Relaxed structures from a DFT study of a Si vacancy near the interface of Si4O5N2 on Si(001)

They can include metastable forms and reference structures, such as a clean host or a free molecule. Learned potentials proposed many of the starting structures, and made any amorphous part.

A periodic cell (H6N22O54Si153), relaxed in r2SCAN:
235
Lattice="11.5491 0 0 0 11.5491 0 -0.5436 -0.5228 28.8671" pbc="T T T"
O 10.906 7.224 0.166
O 0.425 11.409 0.334
O 3.309 11.362 0.345
Si 10.326 11.443 0.508
Si 9.287 3.825 0.562
Si 4.947 11.391 0.634
Si 4.431 7.565 0.739
Si 2.175 3.464 0.764
O 5.356 6.251 0.818
Si 5.134 3.261 0.919
Si 2.134 7.463 0.942
Si 9.474 7.426 1.018
Si 1.863 11.374 1.171
Si 9.567 1.803 1.797
Si 9.6 9.57 1.934
Si 5.508 5.22 2.12
Si 1.764 5.44 2.072
Si 9.39 5.494 2.231
O 4.869 8.297 2.205
Si 5.356 1.458 2.337
Si 1.784 9.355 2.296
Si 5.618 9.9 2.309
Si 1.979 1.739 2.461
Si 7.583 1.721 3.227
Si 11.364 1.866 3.383
Si 7.685 9.621 3.375
Si 3.632 5.367 3.539
Si 11.387 5.542 3.463
Si 7.426 5.559 3.464
Si 3.783 9.114 3.466
Si 11.354 9.458 3.517
Si 3.681 1.204 4.229
Si 7.502 7.591 4.7
Si 7.599 -0.054 4.779
Si 11.368 -0.071 4.751
Si 7.502 3.611 4.763
Si 11.358 7.502 4.807
Si 11.377 3.683 4.873
Si 3.685 7.318 4.943
Si 3.682 3.484 4.987
Si 5.494 0.031 5.864
Si 1.882 0.071 5.864
Si 9.413 7.55 6.129
Si 9.489 -0.096 6.153
Si 5.644 3.697 6.236
Si 9.419 3.697 6.172
Si 1.723 7.58 6.192
Si 5.646 7.585 6.182
Si 1.734 3.725 6.266
Si 1.807 9.658 7.326
Si 5.56 9.643 7.354
Si 5.633 1.734 7.506
Si 1.748 1.759 7.521
Si 9.423 5.642 7.527
Si 9.453 9.511 7.474
Si 9.463 1.786 7.555
Si 1.741 5.677 7.583
Si 5.663 5.661 7.55
Si -0.114 9.568 8.769
Si 3.664 9.562 8.772
Si 7.488 9.56 8.788
Si -0.152 1.772 8.902
Si 3.694 1.768 8.852
Si 7.526 1.76 8.894
Si 3.706 5.668 8.899
Si 7.543 5.657 8.938
Si 11.356 5.664 8.914
Si 3.669 -0.137 10.234
Si -0.155 3.701 10.243
Si 3.694 3.689 10.212
Si 7.523 3.689 10.234
Si -0.137 7.666 10.186
Si 3.669 7.661 10.187
Si 7.514 7.653 10.2
Si -0.157 -0.146 10.268
Si 7.523 -0.145 10.275
Si 9.473 7.678 11.538
Si 1.777 -0.149 11.649
Si 5.569 -0.137 11.625
Si 9.464 -0.14 11.633
Si 1.783 3.678 11.597
Si 5.602 3.705 11.592
Si 9.449 3.659 11.567
Si 1.761 7.605 11.603
Si 5.585 7.702 11.561
Si 5.543 5.728 12.8
Si 9.493 5.662 12.757
Si 1.765 5.622 12.91
Si 1.755 1.776 13.027
Si 5.57 1.78 12.986
Si 9.452 1.778 13.014
Si 9.456 9.523 13.041
Si 1.81 9.491 13.052
Si 5.62 9.551 13.081
Si 7.533 5.806 13.988
Si -0.212 5.475 14.196
Si 3.7 5.7 14.272
Si -0.179 1.728 14.409
Si 7.49 1.745 14.351
Si 3.681 1.832 14.411
Si -0.148 9.444 14.377
Si 3.719 9.482 14.503
Si 7.563 9.647 14.487
Si 7.346 3.888 15.245
Si -0.122 7.383 15.506
Si 7.541 7.565 15.559
Si 3.621 3.832 15.717
Si -0.185 -0.211 15.796
Si 3.738 -0.079 15.799
Si -0.26 3.642 15.793
Si 3.741 7.493 15.848
Si 7.623 0.006 16.04
Si 9.071 3.874 16.726
Si 5.638 4.464 16.768
Si 9.491 7.096 16.762
Si 5.791 6.817 16.922
Si 1.691 6.893 16.906
Si 1.75 0.19 17.013
H 1.734 1.688 17.037
Si 1.71 4.384 17.045
Si 5.579 -0.025 17.301
N 9.283 5.439 17.402
Si 9.681 -0.024 17.477
O 8.308 2.769 17.758
O 1.373 7.849 18.216
O 5.361 10.125 18.201
O 6.053 3.964 18.316
N 5.651 1.355 18.43
N 9.763 7.642 18.407
O 1.979 3.719 18.537
O 6.293 6.994 18.484
O 9.472 10.242 18.455
O 10.233 1.117 18.558
Si 6.908 2.608 18.593
Si 9.688 6.015 18.94
Si 1.845 -0.047 19.352
Si 9.385 8.945 19.417
O 11.117 5.449 19.459
Si 4.428 9.948 19.545
N 3.561 -0.094 19.616
O 3.416 8.673 19.554
Si 1.807 8.377 19.675
Si 4.54 1.331 19.795
N 1.046 1.493 19.948
Si 7.129 7.076 19.873
Si 1.919 3.048 20.019
N 7.799 8.675 20.018
N 1.187 9.994 20.046
Si 10.872 1.319 20.056
O 7.411 2.322 20.1
N 8.472 5.934 20.122
N 3.478 2.533 20.576
O 1.346 7.108 20.67
O 7.559 -0.297 20.824
Si 0.432 5.708 20.814
O 10.373 9.028 20.758
O 5.409 9.714 20.809
O 10.156 2.498 20.919
H 6.127 6.851 20.918
O 10.631 -0.004 20.95
O 1.314 4.301 20.964
Si 7.012 9.748 21.077
Si 7.051 1.196 21.236
Si -0.088 10.181 21.189
N 5.369 1.176 21.352
Si 8.995 5.653 21.73
N 10.733 5.874 22.031
H 2.9 0.523 22.094
Si 3.874 1.618 22.081
O 8.622 4.16 22.229
Si 9.258 2.679 22.282
O 7.998 1.661 22.462
O 8.068 6.689 22.57
O 7.297 9.265 22.614
O 0.569 10.303 22.682
Si 7.21 7.817 23.34
O 5.621 7.441 23.427
O 10.174 2.466 23.593
O 3.928 2.042 23.663
Si 10.94 6.15 23.723
H 1.154 4.631 23.759
O 10.813 7.736 24.081
Si 1.024 10.847 24.171
N 0.827 5.414 24.312
O 2.527 -0.097 24.401
H 7.023 4.375 24.361
O 3.229 8.105 24.405
O 9.618 5.539 24.468
O 0.052 0.516 24.579
Si 4.7 7.509 24.757
Si 3.586 1.027 24.932
Si 10.512 1.644 24.942
N 7.816 7.746 24.945
N 7.074 4.94 25.198
N 0.886 9.466 25.18
Si 8.353 6.074 25.334
O 4.939 0.274 25.415
O 4.573 6.017 25.426
Si 10.908 8.728 25.367
O 9.789 9.888 25.452
O 9.226 0.906 25.598
Si 2.187 8.463 25.612
N 5.367 8.595 25.923
O -0.451 2.702 26.006
Si 1.313 5.487 25.968
Si 7.057 8.826 26.077
N 7.276 10.549 26.053
O 3.048 1.911 26.182
Si 5.709 5.132 26.216
O 1.781 7.013 26.216
Si 8.913 11.006 26.252
O 2.44 4.41 26.409
Si 5.94 -0.064 26.663
O 10.87 7.856 26.725
O 2.937 9.255 26.798
N 5.066 3.675 26.88
N -0.018 5.185 27.026
N 8.839 6.129 26.959
Si 3.378 3.259 27.064
O 6.495 1.316 27.318
Si 4.463 9.105 27.279
Si -0.4 3.54 27.384
O 6.265 6.047 27.446
Si 10.437 6.45 27.427
O 7.475 8.377 27.588
O 9.261 11.011 27.837
N 5.082 10.595 27.898
Si 6.038 2.729 28.005
Si 7.614 6.783 27.976
O 9.787 3.528 28.215
O 0.638 2.758 28.347
H 1.131 7.18 28.441
O 4.49 8.019 28.482
O 7.351 3.471 28.58
N 3.149 2.993 28.787

A periodic cell (H6N22O54Si153), relaxed in r2SCAN:
235
Lattice="11.5491 0 0 0 11.5491 0 -0.5436 -0.5228 28.8671" pbc="T T T"
H 1.677 8.278 0.029
O 10.947 7.247 0.16
O 0.441 11.284 0.419
O 3.293 11.308 0.388
Si 9.267 3.821 0.536
Si 10.339 11.387 0.531
O 5.085 6.037 0.633
Si 2.141 3.67 0.724
Si 4.582 7.573 0.729
Si 4.932 11.251 0.705
Si 5.064 3.205 0.924
Si 9.518 7.433 1.015
Si 1.876 11.412 1.245
Si 2.342 7.815 1.27
Si 9.472 1.771 1.775
O 5.581 8.07 1.919
Si 5.443 5.209 2.044
Si 9.682 9.547 1.972
Si 1.8 5.661 2.072
Si 9.416 5.489 2.209
Si 1.768 1.923 2.291
Si 5.638 9.667 2.337
Si 5.248 1.406 2.361
Si 2.072 9.657 2.756
Si 7.482 1.684 3.263
Si 11.238 1.912 3.374
Si 7.405 5.558 3.378
Si 11.407 5.603 3.449
Si 7.748 9.605 3.364
Si 3.661 5.575 3.531
Si 11.438 9.514 3.574
Si 3.353 1.572 3.965
Si 4.076 9.812 4.122
Si 7.467 3.618 4.717
Si 7.547 7.561 4.679
Si 11.34 -0.01 4.762
Si 11.398 7.537 4.829
Si 7.594 11.421 4.782
Si 11.346 3.736 4.856
Si 3.798 7.555 4.891
Si 3.629 3.693 4.953
Si 1.886 0.19 5.839
Si 5.506 11.114 5.897
Si 9.382 3.712 6.148
Si 9.441 7.534 6.127
Si 9.47 -0.085 6.188
Si 5.607 3.588 6.184
Si 5.715 7.445 6.201
Si 1.806 7.622 6.155
Si 1.699 3.792 6.261
Si 1.861 9.695 7.29
Si 5.501 1.556 7.368
Si 1.722 1.825 7.521
Si 9.418 1.802 7.547
Si 5.668 5.526 7.55
Si 9.424 5.634 7.528
Si 5.677 9.403 7.503
Si 9.489 9.493 7.476
Si 1.752 5.732 7.574
Si 3.665 1.729 8.839
Si 7.435 1.675 8.809
Si 3.687 9.512 8.783
Si -0.069 9.577 8.75
Si 11.361 1.777 8.888
Si 3.71 5.629 8.893
Si 7.545 5.596 8.938
Si 11.364 5.669 8.903
Si 7.583 9.481 8.873
Si 3.672 -0.174 10.229
Si 7.49 3.608 10.192
Si -0.153 3.698 10.232
Si 3.696 3.653 10.203
Si 3.668 7.615 10.195
Si 7.54 7.571 10.241
Si -0.123 7.663 10.177
Si 7.525 -0.174 10.274
Si -0.152 -0.147 10.253
Si 9.433 3.608 11.532
Si 1.778 -0.175 11.642
Si 5.57 -0.162 11.623
Si 9.471 -0.156 11.625
Si 1.783 3.643 11.587
Si 5.599 3.675 11.586
Si 1.763 7.569 11.606
Si 9.499 7.635 11.552
Si 5.589 7.672 11.565
Si 9.495 5.609 12.745
Si 5.543 5.696 12.798
Si 1.766 5.583 12.908
Si 1.758 1.747 13.023
Si 5.572 1.754 12.984
Si 9.46 1.753 13.01
Si 1.809 9.462 13.046
Si 9.456 9.499 13.031
Si 5.62 9.526 13.079
Si 7.537 5.78 13.979
Si -0.213 5.426 14.19
Si 7.495 1.723 14.344
Si 3.7 5.67 14.269
Si -0.174 1.7 14.408
Si 3.683 1.808 14.407
Si -0.15 9.415 14.37
Si 3.718 9.459 14.498
Si 7.565 9.626 14.482
Si 7.351 3.866 15.24
Si -0.127 7.346 15.491
Si 7.545 7.541 15.55
Si 3.622 3.806 15.716
Si -0.183 -0.241 15.791
Si 3.738 -0.102 15.795
Si -0.256 3.609 15.799
Si 3.741 7.468 15.842
Si 7.626 -0.014 16.035
Si 9.073 3.851 16.725
Si 5.641 4.442 16.761
Si 9.491 7.071 16.759
Si 5.794 6.796 16.916
Si 1.689 6.869 16.899
Si 1.75 0.17 17.008
H 1.73 1.668 17.022
Si 1.713 4.361 17.046
Si 5.579 -0.043 17.296
N 9.284 5.416 17.403
Si 9.683 -0.044 17.47
O 8.306 2.745 17.75
O 1.369 7.83 18.204
O 5.36 10.107 18.194
O 6.055 3.946 18.309
N 5.648 1.337 18.423
N 9.763 7.623 18.401
O 9.471 10.224 18.449
O 10.238 1.102 18.542
O 1.984 3.701 18.538
O 6.3 6.973 18.476
Si 6.907 2.587 18.588
Si 9.688 5.997 18.941
Si 1.844 -0.061 19.346
Si 9.385 8.928 19.413
O 11.116 5.431 19.46
O 3.412 8.657 19.54
Si 4.425 9.931 19.537
N 3.559 -0.111 19.609
Si 1.802 8.362 19.663
Si 4.539 1.314 19.792
N 1.046 1.479 19.942
Si 7.13 7.059 19.871
Si 10.87 1.308 20.045
Si 1.921 3.033 20.022
N 7.798 8.658 20.013
N 1.183 9.979 20.033
O 7.41 2.304 20.093
N 8.475 5.921 20.124
N 3.48 2.516 20.576
O 1.345 7.095 20.661
O 7.559 -0.316 20.816
Si 0.431 5.696 20.814
O 10.374 9.014 20.752
O 5.407 9.695 20.799
O 10.621 -0.019 20.93
O 10.153 2.486 20.907
H 6.124 6.834 20.911
O 1.318 4.291 20.964
Si 7.009 9.73 21.071
Si 7.052 1.177 21.229
Si -0.09 10.172 21.179
N 5.371 1.154 21.344
Si 8.998 5.644 21.735
N 10.738 5.868 22.037
H 2.902 0.511 22.096
Si 3.883 1.6 22.084
O 8.624 4.149 22.225
Si 9.256 2.667 22.274
O 7.998 1.647 22.453
O 8.067 6.678 22.572
O 7.288 9.25 22.608
O 0.575 10.322 22.665
Si 7.204 7.804 23.341
O 5.617 7.414 23.421
O 10.167 2.45 23.583
O 3.959 2.021 23.663
H 1.311 4.821 23.733
Si 10.94 6.167 23.729
O 10.769 7.756 24.062
Si 1.028 10.856 24.16
N 0.845 5.487 24.336
O 2.53 -0.089 24.396
H 7.027 4.373 24.398
O 3.213 8.062 24.411
O 9.626 5.542 24.478
O 0.054 0.521 24.578
Si 4.701 7.504 24.757
Si 3.588 1.029 24.945
Si 10.518 1.651 24.941
N 7.813 7.75 24.945
N 0.878 9.465 25.147
N 7.088 4.94 25.233
Si 8.361 6.085 25.345
Si 10.893 8.752 25.342
O 9.777 9.913 25.425
O 4.924 0.28 25.478
O 4.597 6.025 25.457
O 9.242 0.925 25.634
Si 2.183 8.483 25.614
N 5.369 8.635 25.875
O -0.435 2.734 25.975
Si 1.324 5.543 25.997
Si 7.055 8.841 26.072
N 7.281 10.567 26.086
O 3.024 1.945 26.159
Si 5.723 5.135 26.255
O 1.796 7.062 26.307
Si 8.922 11.016 26.269
O 2.442 4.451 26.422
Si 5.936 -0.07 26.719
O 10.867 7.904 26.715
O 2.946 9.372 26.717
N 5.063 3.669 26.892
N -0.038 5.231 27.005
N 8.85 6.164 26.966
Si 3.366 3.278 27.057
Si 4.447 9.118 27.233
Si -0.455 3.593 27.339
O 6.499 1.308 27.373
Si 10.446 6.502 27.423
O 6.289 6.033 27.494
O 7.452 8.388 27.588
O 9.319 10.981 27.846
N 5.086 10.561 27.948
Si 6.006 2.721 28.033
Si 7.628 6.806 27.99
O 9.703 3.493 28.125
O 0.584 2.892 28.349
O 4.395 7.909 28.289
O 7.289 3.491 28.639
N 3.107 2.986 28.769

A periodic cell (H6N22O54Si153, charge +1, net moment 1 μB), relaxed in r2SCAN:
235
Lattice="11.5491 0 0 0 11.5491 0 -0.5436 -0.5228 28.8671" pbc="T T T"
O 10.927 7.254 0.155
O 0.438 11.286 0.392
O 3.307 11.356 0.379
Si 9.295 3.839 0.544
Si 10.337 11.395 0.514
Si 2.169 3.685 0.676
O 5.154 6.128 0.667
Si 4.947 11.289 0.665
Si 4.55 7.626 0.75
Si 5.137 3.327 0.868
Si 9.492 7.432 0.997
Si 2.294 7.803 1.215
Si 1.875 11.414 1.208
Si 9.545 1.784 1.782
Si 9.629 9.553 1.95
Si 5.461 5.279 2.074
Si 1.792 5.655 2.062
O 5.388 8.151 2.05
Si 5.458 1.48 2.193
Si 1.788 1.925 2.244
Si 9.405 5.502 2.217
Si 5.54 9.753 2.406
Si 2.014 9.644 2.705
Si 7.583 1.713 3.264
Si 11.3 1.899 3.405
Si 7.414 5.586 3.41
Si 11.402 5.59 3.446
Si 7.694 9.618 3.369
Si 3.65 5.648 3.534
Si 11.39 9.483 3.549
Si 3.628 1.825 3.619
Si 3.924 9.967 4.199
Si 7.495 3.635 4.729
Si 7.523 7.585 4.699
Si 11.32 -0.066 4.759
Si 11.371 7.519 4.831
Si 7.578 11.438 4.783
Si 11.361 3.726 4.863
Si 3.74 7.634 4.92
Si 3.677 3.744 4.952
Si 5.5 11.191 5.953
Si 1.718 -0.088 6.067
Si 9.419 7.526 6.138
Si 9.45 -0.103 6.206
Si 5.636 3.615 6.198
Si 1.722 3.706 6.241
Si 9.401 3.703 6.163
Si 1.757 7.545 6.188
Si 5.679 7.482 6.201
Si 5.511 1.6 7.408
Si 1.769 9.524 7.448
Si 1.754 1.75 7.528
Si 9.419 5.625 7.54
Si 5.631 9.423 7.519
Si 9.457 9.474 7.496
Si 9.429 1.79 7.557
Si 1.749 5.64 7.581
Si 5.655 5.555 7.557
Si 7.449 1.678 8.833
Si -0.156 9.514 8.848
Si 3.666 9.48 8.84
Si 3.673 1.711 8.875
Si 11.369 1.742 8.899
Si 3.702 5.609 8.907
Si 7.535 5.599 8.944
Si 11.357 5.629 8.914
Si 7.548 9.481 8.889
Si 3.688 3.641 10.226
Si 7.484 3.613 10.206
Si -0.157 3.668 10.246
Si -0.152 7.598 10.23
Si 3.66 7.581 10.232
Si -0.164 -0.168 10.287
Si 7.514 -0.177 10.292
Si 7.523 7.564 10.256
Si 3.662 11.358 10.261
Si 9.425 3.59 11.545
Si 5.563 -0.176 11.646
Si 1.775 3.629 11.607
Si 5.593 3.659 11.603
Si 1.75 7.548 11.636
Si 9.469 7.606 11.586
Si 5.58 7.651 11.592
Si 1.768 -0.189 11.67
Si 9.455 -0.166 11.65
Si 9.481 5.582 12.771
Si 5.535 5.676 12.819
Si 1.756 5.565 12.932
Si 1.749 1.737 13.043
Si 5.564 1.742 13.003
Si 9.446 1.742 13.031
Si 9.447 9.482 13.049
Si 1.802 9.447 13.067
Si 5.613 9.51 13.098
Si 7.525 5.758 14.001
Si -0.223 5.412 14.21
Si 3.692 5.657 14.287
Si -0.184 1.692 14.424
Si 7.484 1.71 14.364
Si 3.674 1.797 14.425
Si -0.158 9.405 14.385
Si 3.711 9.449 14.517
Si 7.557 9.613 14.498
Si 7.338 3.849 15.262
Si -0.133 7.337 15.502
Si 7.537 7.528 15.56
Si 3.612 3.795 15.733
Si -0.187 -0.251 15.801
Si 3.733 -0.112 15.81
Si -0.266 3.599 15.817
Si 3.733 7.458 15.855
Si 7.621 -0.026 16.05
Si 9.065 3.843 16.741
Si 5.628 4.434 16.778
Si 9.484 7.064 16.768
Si 5.785 6.787 16.929
Si 1.681 6.865 16.913
Si 1.745 0.164 17.02
H 1.724 1.662 17.023
Si 1.703 4.357 17.058
Si 5.576 -0.05 17.31
N 9.278 5.41 17.409
Si 9.681 -0.051 17.478
O 8.298 2.738 17.763
O 1.365 7.834 18.209
O 5.356 10.1 18.202
O 6.045 3.943 18.323
N 5.646 1.332 18.432
N 9.763 7.619 18.405
O 10.238 1.1 18.54
O 1.976 3.696 18.544
O 6.295 6.969 18.483
O 9.475 10.219 18.454
Si 6.899 2.586 18.601
Si 9.686 5.992 18.947
Si 1.84 -0.064 19.36
Si 9.385 8.923 19.419
O 11.116 5.426 19.46
O 3.409 8.654 19.55
Si 4.422 9.927 19.548
N 3.556 -0.114 19.616
Si 1.8 8.362 19.672
Si 4.535 1.31 19.8
N 1.042 1.476 19.95
Si 7.127 7.059 19.877
Si 10.865 1.307 20.046
Si 1.917 3.029 20.03
N 7.795 8.659 20.011
N 1.18 9.977 20.045
O 7.399 2.316 20.107
N 8.472 5.921 20.128
N 3.478 2.516 20.578
O 1.346 7.091 20.663
O 7.556 -0.306 20.802
Si 0.432 5.693 20.813
O 10.371 9.011 20.759
O 5.408 9.695 20.808
O 10.613 -0.019 20.931
O 10.142 2.489 20.897
H 6.123 6.836 20.919
O 1.315 4.287 20.97
Si 7.012 9.74 21.065
Si 7.046 1.18 21.236
Si -0.097 10.174 21.185
N 5.365 1.151 21.352
Si 9 5.648 21.737
N 10.739 5.875 22.032
H 2.896 0.52 22.104
Si 3.878 1.608 22.085
O 8.622 4.155 22.229
Si 9.25 2.671 22.265
O 7.996 1.648 22.458
O 8.074 6.687 22.575
O 7.311 9.271 22.603
O 0.564 10.332 22.674
Si 7.217 7.826 23.33
O 5.625 7.454 23.405
O 10.173 2.456 23.566
O 3.952 2.04 23.663
H 1.313 4.823 23.724
Si 10.952 6.183 23.718
O 10.786 7.77 24.064
Si 1.026 10.873 24.162
N 0.861 5.504 24.321
O 2.531 -0.079 24.398
H 7.043 4.399 24.353
O 3.219 8.109 24.401
O 9.644 5.555 24.473
O 0.061 0.542 24.59
Si 4.703 7.536 24.733
Si 3.588 1.041 24.936
Si 10.513 1.667 24.928
N 7.824 7.767 24.936
N 7.094 4.965 25.189
N 0.883 9.489 25.161
Si 8.372 6.101 25.322
Si 10.901 8.766 25.344
O 4.591 6.049 25.416
O 9.784 9.927 25.426
O 4.926 0.29 25.463
O 9.238 0.941 25.624
Si 2.191 8.508 25.611
N 5.378 8.641 25.876
O -0.466 2.767 25.96
Si 1.339 5.566 25.978
Si 7.066 8.853 26.061
N 7.286 10.579 26.072
O 3.033 1.953 26.16
Si 5.726 5.163 26.197
O 1.809 7.082 26.295
Si 8.924 11.032 26.255
O 2.459 4.473 26.4
Si 5.945 -0.052 26.694
O 10.867 7.92 26.72
O 2.956 9.368 26.739
N 5.081 3.692 26.834
Si 3.386 3.3 27.023
N -0.017 5.257 26.999
N 8.853 6.163 26.95
Si 4.466 9.131 27.231
Si -0.422 3.619 27.321
O 6.5 1.328 27.353
O 6.281 6.051 27.45
Si 10.445 6.513 27.413
O 7.467 8.398 27.578
O 9.304 11.007 27.84
N 5.103 10.581 27.931
Si 6.049 2.77 27.968
Si 7.622 6.808 27.96
O 9.793 3.538 28.199
O 0.664 2.896 28.268
O 4.452 7.977 28.352
O 7.356 3.497 28.575
N 3.154 3.037 28.755
H 1.08 7.743 28.847

A periodic cell (H6N22O54Si153, charge +2), relaxed in r2SCAN:
235
Lattice="11.5491 0 0 0 11.5491 0 -0.5436 -0.5228 28.8671" pbc="T T T"
O 10.886 7.283 0.16
O 0.382 11.354 0.335
O 3.272 11.415 0.346
Si 10.283 11.425 0.49
Si 9.292 3.856 0.558
Si 4.903 11.323 0.644
Si 2.163 3.655 0.66
O 5.288 6.243 0.752
Si 4.522 7.666 0.803
Si 5.145 3.408 0.865
Si 9.442 7.441 0.988
Si 2.229 7.681 1.058
Si 1.823 11.396 1.145
Si 9.584 1.807 1.791
Si 9.497 9.579 1.919
Si 1.768 5.602 2.049
Si 5.577 1.504 2.11
Si 5.48 5.325 2.123
Si 1.807 1.886 2.238
Si 9.385 5.52 2.223
O 5.14 8.262 2.201
Si 1.83 9.513 2.489
Si 5.34 9.863 2.527
Si 7.65 1.761 3.27
Si 11.342 1.872 3.425
Si 3.767 1.99 3.432
Si 11.388 5.573 3.443
Si 7.571 9.647 3.381
Si 7.424 5.607 3.454
Si 3.625 5.674 3.528
Si 11.277 9.45 3.482
Si 3.457 9.941 4.169
Si 7.494 7.619 4.715
Si 11.414 11.42 4.738
Si 7.685 -0.068 4.779
Si 7.539 3.66 4.758
Si 11.341 7.508 4.814
Si 11.388 3.709 4.861
Si 3.719 3.768 4.943
Si 3.64 7.643 4.935
Si 1.942 11.198 5.891
Si 9.403 7.527 6.138
Si 1.761 3.624 6.217
Si 5.678 3.687 6.208
Si 9.445 3.697 6.181
Si 1.7 7.471 6.22
Si 5.63 7.544 6.172
Si 9.568 11.43 6.209
Si 5.871 11.4 6.259
Si 1.878 1.596 7.4
Si 5.612 1.764 7.545
Si 9.432 5.625 7.544
Si 1.743 9.445 7.482
Si 5.612 9.457 7.534
Si 9.471 9.465 7.504
Si 9.506 1.777 7.557
Si 1.753 5.556 7.585
Si 5.654 5.625 7.555
Si -0.057 1.675 8.834
Si 3.698 1.7 8.89
Si 7.577 1.712 8.907
Si 3.707 5.603 8.91
Si 7.545 5.619 8.94
Si 11.369 5.593 8.92
Si -0.152 9.481 8.875
Si 3.654 9.474 8.859
Si 7.57 9.491 8.9
Si -0.111 3.612 10.213
Si 3.695 3.637 10.232
Si 7.522 3.654 10.241
Si -0.135 7.565 10.241
Si 3.675 7.57 10.242
Si -0.143 -0.185 10.288
Si 7.53 -0.175 10.314
Si 7.536 7.568 10.267
Si 3.677 11.35 10.277
Si 9.482 3.571 11.543
Si 1.791 3.622 11.614
Si 5.608 3.645 11.606
Si 1.766 7.54 11.645
Si 5.594 7.641 11.601
Si 9.491 7.595 11.593
Si 1.782 -0.196 11.68
Si 5.577 -0.184 11.661
Si 9.484 -0.175 11.659
Si 9.508 5.568 12.772
Si 5.548 5.663 12.822
Si 1.769 5.558 12.939
Si 1.759 1.731 13.05
Si 5.574 1.735 13.013
Si 9.456 1.733 13.038
Si 1.817 9.439 13.076
Si 5.628 9.5 13.108
Si 9.466 9.473 13.055
Si 7.544 5.734 13.995
Si -0.204 5.407 14.221
Si 3.705 5.647 14.293
Si -0.171 1.685 14.43
Si 7.496 1.698 14.371
Si 3.683 1.79 14.433
Si -0.141 9.398 14.393
Si 3.724 9.443 14.525
Si 7.573 9.603 14.502
Si 7.344 3.836 15.266
Si -0.123 7.333 15.511
Si 7.55 7.511 15.55
Si 3.617 3.788 15.738
Si -0.176 -0.256 15.805
Si 3.74 -0.118 15.818
Si -0.259 3.592 15.823
Si 3.741 7.451 15.858
Si 7.629 -0.035 16.057
Si 9.07 3.835 16.748
Si 5.634 4.427 16.779
Si 9.491 7.056 16.77
Si 5.795 6.78 16.922
Si 1.69 6.862 16.923
Si 1.752 0.158 17.028
H 1.733 1.657 17.022
Si 1.709 4.354 17.066
Si 5.581 -0.054 17.32
N 9.284 5.404 17.41
Si 9.689 -0.055 17.479
O 8.301 2.732 17.766
O 1.371 7.834 18.214
O 5.356 10.096 18.206
O 6.05 3.94 18.324
N 5.649 1.329 18.436
N 9.763 7.615 18.404
O 10.245 1.099 18.535
O 1.979 3.692 18.549
O 6.303 6.971 18.473
O 9.482 10.214 18.451
Si 6.901 2.584 18.607
Si 9.686 5.989 18.95
Si 1.842 -0.066 19.371
Si 9.386 8.92 19.419
O 11.116 5.424 19.461
N 3.558 -0.115 19.62
O 3.41 8.652 19.556
Si 4.423 9.925 19.554
Si 1.801 8.36 19.681
Si 4.536 1.309 19.806
Si 7.125 7.062 19.873
Si 10.865 1.307 20.044
N 1.042 1.474 19.953
Si 1.916 3.028 20.037
N 7.795 8.66 20.008
O 7.399 2.32 20.113
N 8.468 5.922 20.126
N 1.181 9.976 20.055
N 3.478 2.515 20.582
O 1.343 7.089 20.668
O 7.556 -0.302 20.797
Si 0.429 5.692 20.817
O 10.37 9.009 20.76
O 5.41 9.695 20.812
O 10.608 -0.019 20.927
O 10.14 2.492 20.889
H 6.116 6.84 20.91
O 1.31 4.285 20.974
Si 7.015 9.744 21.063
Si 7.047 1.181 21.24
Si -0.103 10.175 21.189
N 5.366 1.153 21.359
Si 8.991 5.65 21.735
N 10.73 5.88 22.031
H 2.898 0.518 22.11
Si 3.877 1.609 22.089
O 8.615 4.156 22.226
Si 9.249 2.674 22.257
O 8 1.647 22.46
O 8.062 6.686 22.576
O 7.318 9.278 22.601
O 0.546 10.337 22.684
Si 7.21 7.834 23.325
O 5.614 7.479 23.405
O 10.179 2.466 23.556
O 3.941 2.046 23.667
H 1.259 4.773 23.732
Si 10.942 6.185 23.715
O 10.787 7.772 24.073
Si 1.007 10.881 24.168
H 7.035 4.407 24.329
N 0.843 5.489 24.314
O 2.513 -0.074 24.404
O 3.209 8.139 24.4
O 9.633 5.56 24.471
O 0.045 0.549 24.607
Si 4.686 7.548 24.726
Si 3.57 1.046 24.933
Si 10.492 1.675 24.921
N 7.812 7.771 24.935
N 7.08 4.968 25.17
N 0.869 9.502 25.177
Si 8.359 6.103 25.313
O 4.566 6.05 25.389
Si 10.889 8.771 25.35
O 9.768 9.93 25.435
O 4.904 0.291 25.466
O 9.204 0.948 25.595
Si 2.178 8.515 25.611
N 5.361 8.625 25.898
O 11.038 2.775 25.967
Si 1.32 5.565 25.966
Si 7.051 8.853 26.059
N 7.257 10.58 26.06
O 3.02 1.955 26.166
Si 5.707 5.172 26.166
Si 8.893 11.044 26.233
O 1.788 7.08 26.267
O 2.444 4.478 26.4
Si 5.923 -0.049 26.691
O 10.845 7.924 26.726
N 5.071 3.701 26.822
O 2.94 9.33 26.778
N 8.833 6.154 26.947
Si 3.377 3.308 27.01
N -0.027 5.264 27.009
Si -0.427 3.624 27.324
Si 4.459 9.124 27.252
O 6.467 1.331 27.365
O 6.251 6.061 27.422
Si 10.422 6.516 27.415
O 7.461 8.399 27.575
O 9.233 -0.5 27.83
Si 6.051 2.791 27.949
Si 7.594 6.804 27.944
N 5.085 10.589 27.936
O 0.675 2.877 28.241
O 9.818 3.567 28.248
O 4.486 8.043 28.448
O 7.368 3.492 28.561
H 1.1 7.514 28.622
N 3.161 3.064 28.756
